Relaxed point defects in ZnGeSb2 (I-42d)

Each is one defect in a periodic cell, named by the atoms that it adds and removes. Nearby atoms may have rearranged, and its site needn't be the most stable one. Unless it was free, the lattice is the bulk crystal's, which may come from another functional.

One interstitial Pd atom (Ge12PdSb24Zn12, charge -2), loosely relaxed in r2SCAN:
49
Lattice="3.0594 -9.1782 -6.081 3.0594 9.1782 -6.081 9.1782 -3.0594 6.081" pbc="T T T"
Zn 5.995 -3.174 -9.107
Ge 9.146 -0.047 -9.13
Sb 4.406 -4.797 -7.736
Sb 7.567 -1.6 -7.603
Sb 4.624 1.591 -7.634
Ge 6.116 -6.122 -6.162
Zn 9.185 -2.99 -6.094
Ge 6.127 0.026 -6.101
Zn 3.124 3.009 -6.08
Ge 12.146 -0.008 -6.036
Zn 3.155 9.096 -5.991
Sb 4.612 -7.641 -4.579
Sb 7.72 -4.628 -4.636
Sb 4.591 -1.598 -4.637
Sb 4.58 4.623 -4.589
Sb 13.802 -4.61 -4.54
Sb 10.578 -1.462 -4.474
Sb 7.68 1.546 -4.532
Zn 9.226 -6.174 -3.135
Zn 3.083 -6.085 -3.115
Ge 6.181 -3.09 -3.09
Ge 12.253 -3.013 -3.094
Zn 3.159 -0.057 -3.092
Ge 6.122 3.123 -3.071
Ge 12.215 3.024 -3.038
Zn 9.117 0.043 -2.906
Sb 7.611 4.829 -1.692
Sb 7.647 -7.625 -1.571
Sb 4.608 -4.617 -1.553
Sb 10.715 -4.61 -1.606
Sb 1.551 -1.489 -1.576
Sb 4.619 1.522 -1.577
Sb 7.609 -1.508 -1.454
Sb 10.645 1.551 -1.391
Sb 10.367 -11.112 -1.141
Zn 12.24 -6.157 -0.133
Ge 3.089 -3.022 -0.064
Ge 9.077 3.265 -0.094
Zn 6.132 -6.122 -0.016
Ge 9.237 -3.063 -0.049
Zn 6.192 0.183 0.009
Sb 4.627 -1.409 1.411
Sb 10.727 -7.628 1.473
Sb 7.665 -4.581 1.479
Pd 10.546 1.129 1.512
Sb 7.817 1.549 1.527
Sb 10.736 -1.599 1.585
Zn 6.12 -2.976 2.833
Ge 8.832 -0.43 3.154
